Relaxed structures from a DFT study of randomly placed Ca atoms on Al sites in Al4Ca (I4/mmm); 6.0 per 100 lattice sites, or 8% of the Al sites

They can include metastable forms, forms that only their symmetry keeps from distorting, and reference structures, such as a clean host or a free molecule. Many lattices were held, and may come from another functional. Learned potentials proposed many of the starting structures, and made any amorphous part.

A periodic cell (148 Al and 52 Ca atoms), relaxed in PBEsol with the lattice free:
200
Lattice="-0.212 8.5943 -11.4176 -0.164 -13.0528 -11.5421 -17.5509 0.0374 -0.3008" pbc="T T T"
Ca -17.421 -4.156 -22.848
Ca -4.08 -4.217 -22.275
Ca -11.225 -4.006 -20.694
Ca -6.816 -4.859 -20.568
Al -17.655 -6.424 -20.294
Al -15.449 -4.468 -20.323
Al -17.53 -2.148 -20.281
Al -4.052 -6.402 -20.187
Al -8.748 -2.262 -20.137
Al -4.545 -2.167 -20.118
Al -2.115 -4.423 -19.965
Al -13.461 -2.128 -19.949
Al -17.598 -4.253 -18.703
Al -17.674 -0.054 -18.661
Al -9.015 -0.057 -18.68
Al -13.365 -4.447 -18.646
Al -9.109 -4.363 -18.606
Al -4.478 -4.36 -18.585
Al -13.378 0.11 -18.639
Al -4.553 -0.08 -18.523
Ca -7.526 -6.862 -17.778
Ca -11.329 -6.588 -17.435
Ca -15.704 -6.454 -17.418
Ca -6.824 -2.141 -17.385
Ca -11.205 2.054 -17.367
Ca -11.267 -2.252 -17.283
Ca -15.562 -2.198 -17.315
Ca -6.79 2.053 -17.308
Ca -15.691 2.165 -17.349
Ca -2.259 -6.468 -17.224
Ca -2.411 -2.264 -17.127
Al -4.964 -8.058 -16.64
Al -9.512 -9.183 -16.289
Al -13.703 -8.563 -16.349
Al -13.382 -4.471 -16.062
Al -8.993 -4.475 -16.053
Al -13.469 -0.114 -16.108
Al -9.06 -0.122 -16.079
Al -0.263 -9.051 -15.923
Al -4.692 -0.12 -15.934
Ca -5.457 -4.989 -15.768
Al -0.299 -4.392 -15.828
Al -0.286 -0.077 -15.782
Al -7.136 -8.727 -15.285
Al -11.67 -8.608 -14.784
Al -9.077 -6.81 -14.754
Al -17.644 -6.656 -14.773
Al -15.631 -4.35 -14.654
Ca -4.544 -10.205 -14.587
Al -11.249 -0.271 -14.585
Al -13.307 1.993 -14.565
Al -11.183 4.012 -14.595
Al -15.601 -8.583 -14.537
Al -13.271 -2.312 -14.537
Al -8.947 -2.306 -14.467
Al -17.637 -2.221 -14.548
Al -6.911 -0.238 -14.462
Al -15.598 -0.104 -14.549
Al -17.464 2.025 -14.474
Al -8.9 2.024 -14.472
Al -15.577 4.074 -14.516
Al -13.401 -6.547 -14.437
Al -11.153 -4.681 -14.396
Al -2.572 -4.547 -14.425
Al -4.447 -2.309 -14.423
Al -4.548 2.081 -14.366
Al -17.266 -10.771 -14.274
Al -2.532 -0.09 -14.342
Al -3.982 -7.07 -14.237
Ca -6.535 4.461 -14.214
Al -1.923 -8.812 -13.932
Al -7.628 -4.757 -13.796
Al -9.37 -9.293 -13.543
Al -3.325 4.5 -13.516
Al -6.454 -7.084 -13.108
Al -10.943 6.168 -13.053
Al -15.768 6.378 -13.14
Al -15.678 -6.359 -12.997
Al -6.674 -2.476 -12.984
Al -15.436 -2.27 -13.022
Al -11.197 1.819 -13.002
Al -15.041 -10.781 -12.931
Al -6.934 -9.85 -12.868
Al -11.101 -2.4 -12.936
Al -15.339 1.974 -12.909
Al -2.233 2.175 -12.883
Al -10.973 -6.978 -12.806
Al -2.318 -2.315 -12.833
Al -6.782 1.861 -12.834
Al -2.027 -11.169 -12.744
Al -1.955 -6.503 -12.648
Al -4.748 6.561 -12.556
Ca -9.226 -12.247 -12.173
Ca -11.829 -10.239 -11.84
Ca -17.723 -4.209 -11.755
Ca -17.701 -0.108 -11.778
Ca -13.303 4.176 -11.757
Ca -4.478 -4.536 -11.673
Ca -13.329 -0.26 -11.747
Ca -17.571 4.101 -11.696
Ca -7.734 6.52 -11.708
Ca -17.421 -8.699 -11.565
Ca -13.744 -8.078 -11.606
Ca -13.255 -4.431 -11.627
Ca -8.97 -0.224 -11.623
Ca -4.61 -0.17 -11.621
Ca -9.32 3.708 -11.63
Ca -4.125 -8.661 -11.302
Ca -9.101 -4.472 -11.227
Ca -8.738 -8.597 -10.779
Ca -4.581 4.239 -10.759
Al -6.417 -10.733 -10.451
Al -15.501 -2.299 -10.465
Al -15.445 6.395 -10.467
Al -11.063 6.375 -10.537
Al -15.028 -10.802 -10.391
Al -6.584 -6.561 -10.417
Al -15.672 -6.34 -10.358
Al -6.825 -2.305 -10.384
Al -11.35 1.817 -10.379
Al -15.442 1.969 -10.397
Al -11.175 -2.289 -10.306
Al -2.452 -2.303 -10.264
Al -6.934 2.13 -10.265
Al -2.358 2.082 -10.26
Al -1.899 6.54 -10.343
Al -11.155 -6.854 -10.16
Al -1.939 -10.795 -10.098
Al -2.106 -6.579 -10.129
Al -7.266 4.597 -9.054
Al -11.322 4.15 -9.002
Al -13.433 -6.419 -8.862
Al -4.647 1.859 -8.948
Al -15.582 4.242 -8.916
Al -13.192 6.56 -8.911
Al -11.022 -9.2 -8.774
Al -15.337 -8.608 -8.811
Al -4.432 -6.569 -8.791
Al -11.098 -4.488 -8.766
Al -6.629 -4.449 -8.769
Al -4.684 -2.299 -8.828
Al -13.38 -2.246 -8.828
Al -0.184 -2.247 -8.776
Al -15.453 -0.212 -8.801
Al -6.845 -0.164 -8.794
Al -2.399 -0.105 -8.781
Al -9.172 1.934 -8.847
Al -17.642 -6.423 -8.702
Al -8.779 -6.447 -8.734
Al -2.166 -4.437 -8.671
Al -15.491 -4.288 -8.706
Al -8.946 -2.118 -8.726
Al -13.419 2.047 -8.72
Al -2.084 4.478 -8.682
Al -9.23 6.45 -8.699
Al -6.469 -8.626 -8.647
Al -11.054 -0.19 -8.649
Al -2.073 -8.698 -8.519
Ca -0.168 1.883 -8.263
Al -4.881 4.491 -7.675
Al -9.302 4.141 -7.351
Al -13.415 4.399 -7.37
Al -8.853 -4.331 -7.251
Al -4.616 -0.112 -7.279
Al -4.429 -4.477 -7.239
Al -13.231 -4.381 -7.237
Al -17.648 -4.184 -7.187
Al -13.299 -0.166 -7.193
Al -17.617 4.492 -7.194
Al -17.494 -0.549 -7.005
Al -8.868 -0.014 -6.919
Ca -6.727 2.353 -6.702
Ca -2.472 -2.226 -6.537
Ca -2.946 2.542 -6.397
Ca -11.381 2.029 -6.209
Ca -11.072 -2.34 -6.052
Ca -6.602 -2.289 -6.092
Ca -2.203 -6.654 -5.966
Ca -15.38 2.026 -5.867
Ca -15.265 -2.35 -5.838
Al -4.747 0.331 -4.759
Al -4.002 -4.469 -4.712
Al -13.207 -4.446 -4.664
Al -8.779 -4.446 -4.688
Al -13.266 -0.139 -4.581
Ca -1.28 0.598 -4.268
Ca -0.732 -3.972 -3.944
Al -3.587 -2.048 -3.775
Ca -7.897 1.132 -3.845
Al -10.84 -0.533 -3.462
Al -8.714 -2.15 -3.402
Al -13.242 2.257 -3.372
Al -13.101 -2.373 -3.052
Al -6.188 -1.178 -3.08
Al -15.59 0.075 -3.129
Al -10.664 1.963 -3.121
Al -3.685 0.147 -2.294
Ca -1.179 -1.526 -1.796
Al -6.052 0.63 -1.118
Ca -13.15 -0.386 -0.63

A periodic cell (148 Al and 52 Ca atoms), relaxed in PBEsol with the lattice free:
200
Lattice="-13.3644 8.7775 -0.1594 9.0414 8.7714 11.5435 8.6234 8.5532 -11.0444" pbc="T T T"
Ca 8.476 8.485 -10.475
Al -2.422 15.289 -10.136
Al 6.226 10.409 -9.263
Al 2.29 13.031 -8.367
Al -2.246 13.218 -8.386
Al -4.509 15.158 -8.381
Al -2.519 17.466 -8.381
Al -0.397 15.321 -8.313
Al 3.886 15.295 -8.186
Al 6.5 8.179 -8.015
Al 3.925 10.763 -7.986
Al 8.612 10.891 -8.026
Ca 5.971 13.04 -8.025
Al -4.471 12.917 -7.007
Al 0.05 13.036 -6.959
Al -0.335 17.551 -6.803
Al 4.222 8.381 -6.678
Al -4.594 17.36 -6.732
Al 8.599 13.089 -6.46
Ca -6.743 14.75 -5.973
Ca 1.798 6.481 -5.67
Ca 1.71 10.501 -5.612
Ca 6.411 10.526 -5.579
Ca -2.35 10.858 -5.64
Ca 3.713 13.189 -5.586
Ca -2.395 15.214 -5.577
Ca 1.651 15.601 -5.525
Ca 1.853 19.552 -5.415
Ca 10.824 10.899 -5.249
Ca 6.593 15.525 -5.13
Al -4.568 12.975 -4.422
Al -0.196 13.039 -4.41
Al -0.399 8.607 -4.33
Al -0.339 17.477 -4.19
Al 4.091 8.732 -4.142
Al -8.174 11.989 -4.025
Al 4.125 17.471 -4.019
Al 8.625 8.864 -3.946
Al 8.467 12.922 -3.856
Al 13.081 13.006 -3.857
Al 6.384 7.657 -3.409
Al 3.762 11.188 -3.256
Al 5.745 13.014 -3.298
Al 3.928 15.037 -2.986
Al -2.68 8.684 -2.916
Al -2.405 13.111 -2.93
Al 1.932 13.095 -2.901
Al -4.481 15.277 -2.866
Ca 4.038 5.97 -2.839
Al -4.869 10.886 -2.848
Al -0.219 10.857 -2.833
Al -6.552 13.606 -2.799
Al -0.099 15.188 -2.78
Al 1.866 8.645 -2.727
Al -7.388 9.414 -2.741
Al -2.457 17.558 -2.675
Al 1.874 17.349 -2.625
Al 6.535 17.674 -2.646
Al 0.001 19.568 -2.56
Al 4.401 19.632 -2.476
Al 1.971 21.712 -2.489
Al -0.136 6.781 -2.446
Al 10.888 13.029 -2.383
Al 8.914 15.173 -2.389
Al 10.963 17.44 -2.44
Al 1.31 4.64 -2.309
Al 9.139 10.932 -2.213
Al 13.482 15.132 -2.227
Ca 6.257 10.152 -1.93
Ca -10.119 11.168 -1.848
Al 6.289 15.266 -1.607
Al -6.799 6.917 -1.505
Al -2.544 10.91 -1.444
Al -2.333 15.27 -1.383
Al 0.207 2.4 -1.277
Al 2.043 10.863 -1.259
Al -2.416 6.631 -1.18
Al -7.058 11.472 -1.237
Al 7.319 12.865 -1.222
Al 2.04 15.093 -1.091
Al 6.591 6.875 -0.986
Al 2.173 19.498 -0.989
Al 6.703 19.744 -0.998
Al 11.079 19.676 -0.951
Al 11.178 15.233 -0.886
Al -2.053 19.599 -0.937
Al 2.039 6.778 -0.795
Al 2.273 23.805 -0.845
Al -2.314 2.594 -0.629
Ca -0.383 13.02 -0.29
Ca 4.33 17.27 -0.308
Ca 4.289 12.982 -0.168
Ca -4.719 4.637 -0.122
Ca -4.743 8.934 -0.129
Ca -4.688 13.187 -0.099
Ca -0.402 8.862 -0.003
Ca 8.965 17.444 0.135
Ca -0.069 17.217 0.183
Ca -4.392 17.46 0.191
Ca 0.011 21.706 0.329
Ca 4.41 21.734 0.285
Ca -8.88 8.983 0.369
Ca -0.167 4.815 0.541
Ca 4.247 8.658 0.5
Ca 13.323 17.277 0.582
Ca 9.006 21.704 0.615
Ca 4.273 4.702 0.652
Ca 9.438 12.908 0.7
Al 6.826 14.783 0.932
Al 6.607 10.892 1.06
Al -2.572 15.122 1.123
Al 1.989 2.374 1.166
Al -6.833 6.733 1.163
Al -2.555 10.94 1.153
Al -6.898 11.125 1.315
Al -2.566 6.938 1.355
Al 6.522 6.607 1.537
Al 6.633 19.922 1.549
Al 2.045 14.851 1.568
Al 2.132 19.268 1.619
Al -2.199 19.44 1.643
Ca 1.793 10.998 1.691
Al 11.149 15.25 1.731
Al 11.04 19.571 1.657
Al 2.172 23.655 1.733
Al 1.909 6.882 1.793
Al -0.465 14.788 2.468
Al 3.259 17.041 2.558
Ca 6.537 17.242 2.613
Al -2.598 13.036 2.735
Al -6.666 8.882 2.81
Al -4.686 10.937 2.759
Al -9.188 11.165 2.759
Al -4.635 15.048 2.757
Al 8.629 10.781 2.889
Al 6.903 12.932 2.87
Al -6.759 13.184 2.923
Al -1.943 17.059 2.873
Al 6.667 8.784 2.97
Al -2.305 8.956 3.024
Al 4.639 10.794 3.036
Al -0.747 11.165 3.006
Al 4.866 14.86 2.985
Al 8.768 15.071 2.997
Al 4.487 19.49 2.974
Al 2.15 4.435 3.06
Al -0.436 6.746 3.051
Al 8.773 19.553 3.107
Al 2.192 21.466 3.14
Al 4.353 6.641 3.152
Al 11.27 13.075 3.242
Al 11.127 17.42 3.247
Al 0.03 19.447 3.158
Al 2.995 13.022 3.252
Al 2.659 8.795 3.399
Al 13.309 14.951 3.377
Al -4.356 17.195 4.134
Al 0.184 9.013 4.319
Al 0.466 13.157 4.29
Ca 0.872 16.61 4.283
Al -4.586 12.976 4.415
Al -4.502 8.866 4.457
Al 4.43 4.446 4.599
Al 8.792 17.305 4.563
Al 4.773 8.697 4.82
Al 5.12 12.753 4.799
Al 8.876 12.953 4.753
Al 4.585 17.306 4.792
Ca 10.834 10.661 4.879
Al -0.02 21.502 4.946
Ca -2.254 14.918 5.362
Ca 2.589 19.467 5.496
Ca 7.03 10.531 5.684
Ca -2.286 11.001 5.72
Ca 3.116 14.725 5.687
Ca -6.576 15.258 5.736
Ca 2.419 10.918 5.843
Ca 6.748 15.287 5.826
Ca 2.293 6.632 5.945
Al -3.951 17.174 6.692
Al -4.569 13.124 6.946
Al 0.05 13.372 6.938
Ca -0.814 18.167 6.903
Al 0.147 8.908 7
Al 11.689 12.493 7.171
Al 4.694 8.774 7.377
Al 4.539 12.814 7.378
Al 1.238 15.959 7.44
Al 3.825 17.271 7.366
Al 9.624 10.932 7.653
Al -2.312 13.127 8.272
Ca 7.361 12.987 8.416
Al 0.25 11.13 8.516
Al 2.159 13.408 8.593
Al -4.142 15.259 8.608
Al 4.589 15.139 8.719
Ca 7.314 9.082 8.924
Al 4.858 10.873 9.035
Al -2.951 17.677 9.178
Ca -0.93 15.531 9.419

A periodic cell (148 Al and 52 Ca atoms), relaxed in PBEsol with the lattice free:
200
Lattice="8.747 4.2182 -11.1416 -11.1674 11.0823 -5.5424 4.3392 13.3208 11.3779" pbc="T T T"
Al -0.146 15.248 -13.546
Ca -2.435 17.361 -13.256
Al -2.266 14.441 -12.066
Al 2.168 10.321 -11.784
Ca -4.906 13.076 -11.143
Ca 0.383 12.777 -11.01
Ca 0.384 17.038 -11.033
Ca 4.589 8.459 -10.917
Ca 4.307 12.673 -10.769
Ca -1.977 19.508 -10.627
Al -2.428 16.284 -10.176
Al 1.388 19.834 -9.986
Al 6.818 6.266 -9.917
Al -2.317 10.827 -9.807
Al 2.279 15.1 -9.695
Al 6.759 10.717 -9.614
Ca 2.044 6.799 -9.096
Al 2.186 10.275 -9.141
Ca -2.233 13.58 -8.81
Al -6.88 13.18 -8.452
Al -4.502 15.763 -8.466
Al 2.111 17.562 -8.401
Al 6.664 3.972 -8.326
Al 4.827 6.322 -8.307
Al -4.49 11.221 -8.324
Al 6.484 13.214 -8.281
Al -0.066 15.65 -8.289
Al 6.421 8.462 -8.152
Al 2.225 12.91 -8.184
Al 4.526 15.372 -8.242
Al 4.558 10.971 -8.109
Al 1.907 21.795 -8.114
Al -0.656 7.093 -7.981
Al -0.28 11.081 -7.991
Al -2.165 17.768 -8.043
Al -0.297 19.789 -8.023
Al 8.754 9.535 -7.883
Al 3.832 8.642 -7.129
Al 1.074 8.882 -7.11
Al -4.653 13.584 -6.994
Ca 4.741 18.202 -6.876
Al 4.31 4.275 -6.826
Al -4.517 17.819 -6.782
Al 4.423 13.229 -6.663
Al 0.008 13.462 -6.749
Al -4.404 9.092 -6.611
Al -0.353 21.997 -6.61
Al 0.149 17.62 -6.546
Al -1.55 9.033 -6.373
Ca -6.756 11.355 -6.005
Ca -6.9 15.6 -5.712
Ca 6.642 11.057 -5.608
Ca -2.287 15.596 -5.595
Ca 6.076 6.568 -5.453
Ca 2.326 15.406 -5.467
Ca 1.871 23.853 -5.544
Ca 2.213 6.473 -5.372
Ca -2.391 11.71 -5.438
Ca -2.236 19.639 -5.416
Ca 2.268 11.245 -5.347
Ca 6.481 15.47 -5.308
Ca 1.909 19.946 -5.219
Al -0.141 4.49 -4.451
Al 0.231 8.827 -4.458
Al 4.313 8.817 -4.444
Al -9.368 12.918 -4.41
Al -4.466 13.666 -4.428
Ca 6.263 19.855 -4.401
Al 4.303 4.341 -4.222
Al -5.268 9.486 -4.208
Al 8.643 13.172 -4.161
Al -4.693 17.623 -4.192
Al 4.373 13.206 -4.085
Al -0.003 13.402 -4.144
Al 8.578 17.663 -4.067
Al -0.298 17.472 -4.016
Al 4.433 17.51 -3.983
Al -0.225 22.011 -4.024
Al 4.146 22.105 -3.977
Al -7.826 9.206 -3.894
Ca 2.387 26.425 -3.334
Ca -2.599 8.708 -3.228
Al -9.014 15.239 -3.099
Al 6.684 8.777 -3.018
Al 8.946 10.716 -3.011
Al 0.162 11.024 -2.859
Ca -6.844 13.16 -2.89
Al -2.267 4.414 -2.792
Al 2.001 4.452 -2.819
Al -0.074 6.638 -2.839
Al 4.408 6.673 -2.757
Al 4.461 10.883 -2.759
Al -4.347 11.479 -2.842
Al -2.334 13.64 -2.773
Al -6.89 18.064 -2.767
Al 2.282 8.915 -2.737
Al 10.893 13.018 -2.66
Al -4.545 19.819 -2.689
Al 6.525 13.329 -2.608
Al 2.141 13.402 -2.58
Al 8.389 15.437 -2.631
Al -4.631 15.489 -2.568
Al -2.524 17.619 -2.586
Al -2.391 21.986 -2.573
Al -0.226 19.76 -2.548
Al -0.123 24.285 -2.529
Al -4.464 6.195 -2.396
Al 4.26 15.345 -2.411
Ca 2.067 17.549 -2.351
Al 6.363 21.97 -2.363
Al 1.965 22.246 -2.444
Al -0.119 15.397 -2.328
Al 6.476 17.574 -2.286
Al 8.513 19.763 -2.321
Al 4.076 19.908 -2.307
Al 4.479 24.198 -2.262
Al -6.17 8.175 -2.162
Al -2.118 11.236 -1.576
Al 2.105 2.222 -1.368
Al 6.82 10.924 -1.449
Al -7.104 15.742 -1.383
Al 2.146 6.671 -1.273
Al -6.371 10.689 -1.237
Al 10.562 15.33 -1.21
Al -2.158 6.519 -1.101
Al 2.273 11.086 -1.147
Al -2.464 24.238 -1.061
Al -2.445 19.839 -1.027
Al 6.44 15.362 -0.873
Al -2.477 15.517 -0.884
Al 1.821 20.071 -0.868
Al 2.084 24.687 -0.933
Al 6.315 19.826 -0.75
Al 2.172 15.243 -0.559
Ca -0.067 8.799 -0.445
Ca -4.954 17.732 -0.292
Ca -0.011 4.314 -0.073
Ca 4.453 8.777 -0.135
Ca 4.671 12.889 -0.059
Ca -0.124 13.098 -0.012
Ca 8.68 13.132 0.133
Ca -4.434 13.201 0.18
Ca -4.481 22.061 0.198
Ca -0.309 22.143 0.177
Ca -0.382 17.577 0.304
Ca 8.555 17.575 0.342
Ca 3.951 21.995 0.397
Ca 4.347 17.516 0.453
Al -2.394 10.788 0.908
Al 6.922 10.688 1.076
Al 10.742 15.267 1.332
Al 2.042 6.651 1.36
Al 2.407 11.462 1.476
Al -6.747 19.706 1.474
Al -2.406 19.933 1.555
Al -2.404 24.187 1.575
Al 6.393 15.017 1.676
Al 1.824 19.501 1.694
Al 2.6 14.24 1.799
Al -2.254 15.139 1.753
Al -0.034 10.598 2.035
Al -5.016 15.722 2.21
Al -3.235 17.583 2.19
Al 4.769 10.696 2.435
Al 0.312 15.084 2.53
Al 0.053 7.794 2.64
Al -1.797 12.613 2.718
Al 1.558 21.913 2.725
Al 2.349 9.132 2.774
Al 6.663 12.693 2.821
Al 2.057 17.107 2.823
Al 8.692 15.368 3.035
Al 6.526 17.237 3.021
Ca -6.695 22.103 3.102
Al -4.595 24.308 3.081
Al 4.31 15.637 3.224
Al -4.584 19.856 3.187
Al -0.411 20.235 3.215
Al -2.559 22.069 3.201
Al 0.901 12.549 3.607
Ca -0.933 17.322 4.019
Ca 3.926 12.827 4.17
Al 4.23 18.009 4.295
Al 4.381 9.158 4.489
Al 0.051 9.616 4.456
Al -4.45 17.405 4.536
Al -0.943 14.176 4.659
Al -4.546 22.087 5.072
Ca 2.075 7.158 5.301
Ca 1.668 19.443 5.562
Ca 2.009 15.53 5.806
Ca 6.482 15.518 5.842
Ca -2.214 20.018 6.13
Ca 2.017 11.121 6.352
Al 4.393 13.473 7.056
Al -0.22 17.624 7.101
Al 2.09 13.394 8.513
Al 4.208 15.675 8.505
Al 2.046 15.515 10.079
Ca 4.147 13.422 10.895
